Relaxed structures from a DFT study of Ti substituting for Co at the coincidence interface of Si-terminated CoSi2(111) with Ta-terminated WC-type TaN(0001)

They can include metastable forms and reference structures, such as a clean host or a free molecule. Learned potentials proposed many of the starting structures, and made any amorphous part.

A slab (Co35N36Si70Ta48), relaxed in r2SCAN with the first 45 atoms held:
189
Lattice="9.3964 3.255 0 -7.5171 6.51 0 0 0 37.41" pbc="T T F"
N -0.974 2.744 13.722
N -3.788 3.32 13.722
N 6.529 3.841 13.749
N 0.934 4.908 13.749
N -1.882 5.469 13.722
N -4.71 6.039 13.749
N -0.03 0.044 13.817
N 4.682 1.687 13.768
N 1.865 2.205 13.768
N 3.722 4.386 13.768
N 2.799 7.108 13.817
N -0.016 7.635 13.817
Ta -1.312 1.146 15.223
Ta 0.571 3.227 15.17
Ta -2.215 3.844 15.227
Ta -5.002 4.412 15.223
Ta 5.255 4.995 15.17
Ta -0.329 5.974 15.223
Ta -3.073 6.565 15.17
Ta 1.574 0.55 15.258
Ta 6.261 2.263 15.258
Ta 3.423 2.759 15.314
Ta 2.434 5.465 15.258
Ta 1.544 8.184 15.473
Si -0.207 0.553 17.38
Si 5.188 3.728 17.352
Si 1.702 3.803 17.352
Si 3.328 7.006 17.38
Si -0.368 7.228 17.38
Si -4.138 7.257 17.352
Si -2.215 3.844 17.686
Co -0.345 2.753 17.779
Co 7.234 2.831 17.846
Co -5.937 5.933 17.846
Co -2.204 6.009 17.779
Co 1.456 6.023 17.846
Co 5.302 6.026 17.779
Co 3.423 2.759 18.279
Si 1.526 1.652 18.813
Si -0.294 4.922 18.784
Si 7.155 4.897 18.784
Si -4.108 4.968 18.784
Si 3.413 4.956 18.813
Si -2.187 8.18 18.813
Si 1.544 8.184 18.778
Ta 1.543 0.589 6.506
Ta -1.275 1.131 6.505
Ta 6.243 2.217 6.506
Ta 3.423 2.76 6.504
Ta 0.604 3.302 6.502
Ta -2.215 3.845 6.5
Ta -5.035 4.388 6.505
Ta 5.302 4.929 6.502
Ta 2.483 5.473 6.506
Ta -0.335 6.016 6.505
Ta -3.155 6.558 6.502
Ta 1.544 8.185 6.511
N -0.022 0.045 7.985
N 4.677 1.676 7.98
N 1.858 2.216 7.98
N -0.962 2.758 7.977
N -3.782 3.303 7.977
N 6.555 3.844 7.98
N 3.735 4.387 7.98
N 0.918 4.93 7.98
N -1.901 5.473 7.977
N -4.721 6.015 7.98
N 2.795 7.101 7.985
N -0.02 7.643 7.985
Ta 1.543 0.589 9.412
Ta -1.275 1.13 9.409
Ta 6.243 2.216 9.412
Ta 3.423 2.759 9.409
Ta 0.605 3.301 9.405
Ta -2.215 3.844 9.401
Ta -5.036 4.388 9.409
Ta 5.301 4.929 9.405
Ta 2.483 5.473 9.412
Ta -0.334 6.016 9.409
Ta -3.154 6.558 9.405
Ta 1.544 8.184 9.424
N -0.024 0.041 10.88
N 4.678 1.679 10.866
N 1.86 2.213 10.866
N -0.964 2.755 10.858
N -3.784 3.306 10.857
N 6.554 3.842 10.863
N 3.732 4.386 10.866
N 0.92 4.93 10.862
N -1.896 5.473 10.858
N -4.722 6.017 10.863
N 2.793 7.104 10.88
N -0.017 7.643 10.88
Ta 1.541 0.589 12.331
Ta -1.28 1.123 12.32
Ta 6.244 2.214 12.331
Ta 3.423 2.759 12.331
Ta 0.607 3.297 12.304
Ta -2.215 3.844 12.299
Ta -5.039 4.396 12.32
Ta 5.297 4.929 12.304
Ta 2.485 5.475 12.331
Ta -0.325 6.014 12.321
Ta -3.152 6.562 12.304
Ta 1.544 8.184 12.376
Si -0.343 2.752 20.26
Si 7.191 2.765 20.27
Si -5.974 6.006 20.269
Si -2.202 6.015 20.258
Si 1.536 6.018 20.27
Si 5.296 6.022 20.259
Si 3.423 2.764 20.472
Co -4.086 4.928 21.029
Co -0.339 4.922 21.033
Co 7.173 4.936 21.033
Co 1.545 8.184 21.038
Co 1.506 1.657 21.066
Co 3.42 4.972 21.071
Co -2.177 8.169 21.067
Si -0.366 0.58 21.843
Si -2.216 3.844 21.841
Si 1.534 3.849 21.847
Si 5.306 3.853 21.847
Si -4.093 7.091 21.815
Si -0.313 7.083 21.846
Si 3.427 7.129 21.85
Si -4.089 4.929 23.349
Si 1.536 1.679 23.369
Si -0.329 4.927 23.355
Si 3.42 4.946 23.379
Si 7.179 4.932 23.359
Si -2.206 8.184 23.37
Si 1.536 8.185 23.359
Co -0.337 0.589 24.136
Co -2.209 3.85 24.143
Co 1.547 3.845 24.144
Co 5.294 3.844 24.141
Co -4.094 7.102 24.087
Co -0.335 7.091 24.145
Co 3.423 7.119 24.149
Si -0.339 2.762 24.901
Si 3.422 2.762 24.906
Si 7.179 2.759 24.888
Si -5.975 6.021 24.906
Si -2.216 6.014 24.9
Si 1.549 6.017 24.895
Si 5.303 6.018 24.884
Si -4.096 7.104 26.319
Si -0.318 0.601 26.424
Si 5.298 3.819 26.439
Si -2.217 3.854 26.446
Si 1.562 3.855 26.43
Si -0.339 7.09 26.442
Si 3.417 7.119 26.446
Co 3.414 2.697 27.244
Co -0.34 2.785 27.218
Co 7.227 2.769 27.186
Co 1.543 6.015 27.202
Co 5.293 5.979 27.177
Co -5.927 6.061 27.244
Co -2.277 6.053 27.241
Si 1.477 1.718 27.93
Si -4.104 4.832 27.941
Si -2.126 8.238 27.946
Si 3.425 4.914 27.972
Si 7.176 4.936 27.967
Si -0.351 4.952 27.977
Si 1.562 8.183 27.977
Co -4.152 7.139 28.766
Si -0.261 2.73 29.535
Si 3.423 2.816 29.537
Si 7.182 2.761 29.499
Si -6.039 5.999 29.533
Si -2.135 5.973 29.538
Si 1.553 6.022 29.505
Si 5.304 6.022 29.498
Co -4.131 4.997 30.218
Co -2.262 8.17 30.223
Co -0.309 4.889 30.28
Co 3.444 4.905 30.287
Co 7.21 4.964 30.263
Co 1.55 8.201 30.293
Si -0.418 0.57 30.922
Si -2.259 3.873 30.878
Si 1.554 3.92 30.941
Si 5.363 3.858 30.889
Si -0.333 7.092 30.908
Si 3.434 7.06 30.906
Si -3.861 6.972 31.213

A slab (Co34N36Si70Ta48Ti), relaxed in r2SCAN with the first 45 atoms held:
189
Lattice="9.3964 3.255 0 -7.5171 6.51 0 0 0 37.41" pbc="T T F"
N -0.974 2.744 13.722
N -3.788 3.32 13.722
N 6.529 3.841 13.749
N 0.934 4.908 13.749
N -1.882 5.469 13.722
N -4.71 6.039 13.749
N -0.03 0.044 13.817
N 4.682 1.687 13.768
N 1.865 2.205 13.768
N 3.722 4.386 13.768
N 2.799 7.108 13.817
N -0.016 7.635 13.817
Ta -1.312 1.146 15.223
Ta 0.571 3.227 15.17
Ta -2.215 3.844 15.227
Ta -5.002 4.412 15.223
Ta 5.255 4.995 15.17
Ta -0.329 5.974 15.223
Ta -3.073 6.565 15.17
Ta 1.574 0.55 15.258
Ta 6.261 2.263 15.258
Ta 3.423 2.759 15.314
Ta 2.434 5.465 15.258
Ta 1.544 8.184 15.473
Si -0.207 0.553 17.38
Si 5.188 3.728 17.352
Si 1.702 3.803 17.352
Si 3.328 7.006 17.38
Si -0.368 7.228 17.38
Si -4.138 7.257 17.352
Si -2.215 3.844 17.686
Co -0.345 2.753 17.779
Co 7.234 2.831 17.846
Co -5.937 5.933 17.846
Co -2.204 6.009 17.779
Co 1.456 6.023 17.846
Co 5.302 6.026 17.779
Co 3.423 2.759 18.279
Si 1.526 1.652 18.813
Si -0.294 4.922 18.784
Si 7.155 4.897 18.784
Si -4.108 4.968 18.784
Si 3.413 4.956 18.813
Si -2.187 8.18 18.813
Si 1.544 8.184 18.778
Ta 1.543 0.589 6.506
Ta -1.275 1.131 6.505
Ta 6.243 2.217 6.506
Ta 3.423 2.76 6.504
Ta 0.604 3.302 6.502
Ta -2.215 3.845 6.5
Ta -5.035 4.388 6.505
Ta 5.302 4.929 6.502
Ta 2.483 5.473 6.506
Ta -0.335 6.016 6.505
Ta -3.155 6.558 6.502
Ta 1.544 8.185 6.511
N -0.022 0.045 7.984
N 4.677 1.676 7.98
N 1.858 2.216 7.98
N -0.962 2.758 7.977
N -3.782 3.303 7.977
N 6.555 3.844 7.98
N 3.735 4.387 7.98
N 0.918 4.93 7.98
N -1.901 5.473 7.977
N -4.721 6.015 7.98
N 2.795 7.101 7.985
N -0.02 7.643 7.985
Ta 1.543 0.589 9.412
Ta -1.275 1.13 9.409
Ta 6.243 2.216 9.412
Ta 3.423 2.759 9.409
Ta 0.605 3.301 9.405
Ta -2.215 3.844 9.401
Ta -5.036 4.388 9.409
Ta 5.301 4.929 9.405
Ta 2.483 5.473 9.412
Ta -0.334 6.016 9.409
Ta -3.154 6.558 9.405
Ta 1.544 8.184 9.424
N -0.024 0.041 10.88
N 4.678 1.679 10.866
N 1.86 2.213 10.866
N -0.964 2.755 10.858
N -3.784 3.306 10.857
N 6.554 3.842 10.863
N 3.732 4.386 10.866
N 0.92 4.93 10.862
N -1.897 5.473 10.857
N -4.722 6.017 10.863
N 2.793 7.104 10.88
N -0.017 7.643 10.88
Ta 1.541 0.589 12.331
Ta -1.28 1.123 12.32
Ta 6.244 2.214 12.331
Ta 3.423 2.759 12.331
Ta 0.607 3.297 12.304
Ta -2.215 3.844 12.299
Ta -5.039 4.396 12.32
Ta 5.297 4.929 12.304
Ta 2.485 5.475 12.331
Ta -0.325 6.014 12.321
Ta -3.152 6.562 12.304
Ta 1.544 8.184 12.376
Si -0.343 2.748 20.26
Si 7.19 2.763 20.269
Si -5.972 6.003 20.271
Si -2.205 6.013 20.259
Si 1.536 6.017 20.27
Si 5.297 6.021 20.258
Si 3.422 2.761 20.473
Co -4.085 4.927 21.032
Co -0.341 4.92 21.03
Co 7.175 4.933 21.032
Co 1.545 8.183 21.039
Co 1.506 1.652 21.066
Co 3.423 4.972 21.07
Co -2.18 8.164 21.066
Si -0.364 0.577 21.847
Si -2.215 3.84 21.84
Si 1.534 3.847 21.835
Si 5.307 3.849 21.84
Si -4.094 7.088 21.833
Si -0.313 7.08 21.841
Si 3.427 7.13 21.852
Si 1.536 1.669 23.376
Si -4.088 4.925 23.356
Si -0.339 4.927 23.354
Si 3.423 4.943 23.38
Si 7.182 4.928 23.356
Si -2.211 8.179 23.374
Si 1.545 8.188 23.363
Co -0.343 0.587 24.142
Co -2.209 3.834 24.142
Co 1.536 3.844 24.118
Co 5.304 3.842 24.127
Co -4.098 7.091 24.116
Co -0.331 7.094 24.13
Co 3.425 7.117 24.15
Si -0.332 2.756 24.916
Si 3.419 2.755 24.871
Si 7.177 2.753 24.901
Si -5.976 6.024 24.924
Si -2.217 6.008 24.882
Si 1.546 6.011 24.891
Si 5.301 6.01 24.888
Si -0.349 0.586 26.442
Si 1.549 3.846 26.411
Si 5.304 3.835 26.424
Si -4.096 7.095 26.408
Si -0.335 7.092 26.431
Si -2.204 3.819 26.451
Si 3.424 7.131 26.453
Co -0.292 2.745 27.238
Co 3.421 2.746 27.152
Co 7.172 2.748 27.213
Co -2.227 6.005 27.18
Co 1.55 6.014 27.193
Co 5.288 5.997 27.192
Co -5.972 6.067 27.251
Si -4.111 4.914 27.961
Si -0.336 4.926 27.956
Si 3.409 4.914 27.971
Si 7.187 4.929 27.963
Si -2.219 8.166 27.971
Si 1.549 8.196 27.963
Si 1.577 1.698 28.129
Si 3.472 2.761 29.361
Si 7.158 2.749 29.508
Si -0.269 2.759 29.545
Si 5.256 5.936 29.489
Si -2.258 5.996 29.45
Si 1.521 6.028 29.46
Si -5.966 6.08 29.558
Co -4.151 4.817 30.239
Co 7.202 4.931 30.237
Co -0.415 4.977 30.24
Co 1.538 8.183 30.238
Co 3.366 4.801 30.325
Co -2.302 8.184 30.32
Si -2.255 3.833 30.852
Si 5.364 3.863 30.912
Si 3.379 7.001 30.875
Si -0.368 7.129 30.885
Si -0.38 0.562 30.974
Ti 1.821 1.87 31.038
Si -3.843 6.766 31.107
Si 1.39 4.296 31.177

A slab (Co34N36Si70Ta48Ti, net moment 2.5 μB), relaxed in r2SCAN with the first 45 atoms held:
189
Lattice="9.3964 3.255 0 -7.5171 6.51 0 0 0 37.41" pbc="T T F"
N -0.974 2.744 13.722
N -3.788 3.32 13.722
N 6.529 3.841 13.749
N 0.934 4.908 13.749
N -1.882 5.469 13.722
N -4.71 6.039 13.749
N -0.03 0.044 13.817
N 4.682 1.687 13.768
N 1.865 2.205 13.768
N 3.722 4.386 13.768
N 2.799 7.108 13.817
N -0.016 7.635 13.817
Ta -1.312 1.146 15.223
Ta 0.571 3.227 15.17
Ta -2.215 3.844 15.227
Ta -5.002 4.412 15.223
Ta 5.255 4.995 15.17
Ta -0.329 5.974 15.223
Ta -3.073 6.565 15.17
Ta 1.574 0.55 15.258
Ta 6.261 2.263 15.258
Ta 3.423 2.759 15.314
Ta 2.434 5.465 15.258
Ta 1.544 8.184 15.473
Si -0.207 0.553 17.38
Si 5.188 3.728 17.352
Si 1.702 3.803 17.352
Si 3.328 7.006 17.38
Si -0.368 7.228 17.38
Si -4.138 7.257 17.352
Si -2.215 3.844 17.686
Co -0.345 2.753 17.779
Co 7.234 2.831 17.846
Co -5.937 5.933 17.846
Co -2.204 6.009 17.779
Co 1.456 6.023 17.846
Co 5.302 6.026 17.779
Co 3.423 2.759 18.279
Si 1.526 1.652 18.813
Si -0.294 4.922 18.784
Si 7.155 4.897 18.784
Si -4.108 4.968 18.784
Si 3.413 4.956 18.813
Si -2.187 8.18 18.813
Si 1.544 8.184 18.778
Ti -0.645 4.392 4.393
Ta 1.548 0.587 6.497
Ta -1.274 1.134 6.484
Ta 6.245 2.222 6.498
Ta 3.426 2.755 6.495
Ta 0.623 3.287 6.528
Ta -2.237 3.837 6.525
Ta -5.039 4.384 6.496
Ta 5.296 4.928 6.494
Ta 2.48 5.472 6.485
Ta -0.33 6.039 6.53
Ta -3.151 6.555 6.481
Ta 1.544 8.191 6.503
N -0.021 0.045 7.976
N 4.677 1.677 7.971
N 1.874 2.202 7.989
N -0.963 2.754 7.976
N -3.803 3.295 7.985
N 6.554 3.843 7.971
N 3.736 4.386 7.971
N 0.923 4.932 7.98
N -1.904 5.476 7.976
N -4.722 6.014 7.971
N 2.795 7.102 7.975
N -0.016 7.664 7.994
Ta 1.544 0.588 9.412
Ta -1.275 1.131 9.406
Ta 6.243 2.219 9.412
Ta 3.425 2.758 9.409
Ta 0.606 3.3 9.412
Ta -2.216 3.844 9.407
Ta -5.038 4.388 9.409
Ta 5.299 4.929 9.404
Ta 2.483 5.473 9.409
Ta -0.333 6.018 9.416
Ta -3.153 6.558 9.401
Ta 1.544 8.187 9.423
N -0.024 0.042 10.879
N 4.678 1.678 10.865
N 1.861 2.212 10.867
N -0.964 2.754 10.859
N -3.786 3.305 10.859
N 6.555 3.842 10.861
N 3.731 4.386 10.865
N 0.921 4.93 10.864
N -1.897 5.473 10.859
N -4.722 6.016 10.861
N 2.792 7.103 10.879
N -0.016 7.645 10.882
Ta 1.541 0.589 12.331
Ta -1.28 1.123 12.32
Ta 6.244 2.214 12.331
Ta 3.423 2.759 12.331
Ta 0.608 3.297 12.305
Ta -2.215 3.844 12.3
Ta -5.039 4.396 12.32
Ta 5.297 4.929 12.304
Ta 2.485 5.475 12.331
Ta -0.325 6.014 12.321
Ta -3.152 6.562 12.303
Ta 1.544 8.184 12.375
Si -0.339 2.748 20.259
Si 7.189 2.761 20.269
Si -5.972 6.004 20.269
Si -2.203 6.012 20.259
Si 1.538 6.017 20.268
Si 5.298 6.022 20.26
Si 3.424 2.758 20.471
Co -4.086 4.931 21.032
Co -0.336 4.918 21.028
Co 7.178 4.932 21.031
Co 1.545 8.183 21.038
Co 1.509 1.651 21.071
Co 3.423 4.97 21.07
Co -2.18 8.16 21.069
Si -0.362 0.576 21.847
Si -2.214 3.841 21.831
Si 1.537 3.844 21.842
Si 5.309 3.847 21.84
Si -4.093 7.088 21.847
Si -0.311 7.078 21.842
Si 3.428 7.127 21.848
Si -0.332 4.923 23.349
Si 1.547 1.669 23.381
Si -4.091 4.924 23.357
Si 3.426 4.931 23.378
Si 7.182 4.928 23.353
Si -2.206 8.178 23.377
Si 1.544 8.185 23.363
Co -0.339 0.591 24.141
Co -2.211 3.839 24.124
Co 1.547 3.843 24.13
Co 5.306 3.84 24.125
Co -4.086 7.089 24.14
Co -0.329 7.087 24.131
Co 3.422 7.102 24.142
Si -0.333 2.757 24.898
Si 3.426 2.753 24.892
Si 7.183 2.751 24.887
Si -5.974 6.014 24.891
Si -2.21 6.004 24.898
Si 1.548 6.009 24.903
Si 5.303 6.011 24.884
Si -0.332 0.598 26.446
Si -2.219 3.839 26.418
Si 1.553 3.828 26.42
Si 5.307 3.836 26.428
Si -4.074 7.084 26.444
Si -0.321 7.096 26.422
Si 3.414 7.086 26.446
Co 7.187 2.747 27.189
Co -0.337 2.777 27.213
Co 3.427 2.751 27.193
Co -5.969 6.009 27.188
Co -2.182 6 27.214
Co 1.533 5.986 27.217
Co 5.308 6.008 27.188
Si 1.546 1.659 27.964
Si -4.093 4.93 27.957
Si -0.327 4.919 27.982
Si 3.439 4.919 27.966
Si 7.183 4.911 27.959
Si -2.215 8.183 27.965
Si 1.558 8.175 27.962
Si 3.44 2.742 29.485
Si -0.342 2.796 29.498
Si 7.191 2.761 29.484
Si -5.966 6.006 29.49
Si -2.165 5.999 29.496
Si 1.52 5.971 29.499
Si 5.295 6 29.484
Co 1.487 1.683 30.257
Co 3.404 4.936 30.261
Co 7.214 4.932 30.252
Co -4.037 4.964 30.25
Co -2.209 8.145 30.259
Co 1.566 8.111 30.255
Si -0.339 0.507 30.89
Si -2.316 3.773 30.908
Si 1.658 3.769 30.916
Si 5.309 3.835 30.899
Si -4.146 7.135 30.893
Si 3.499 7.121 30.892
Si -0.326 7.215 30.917
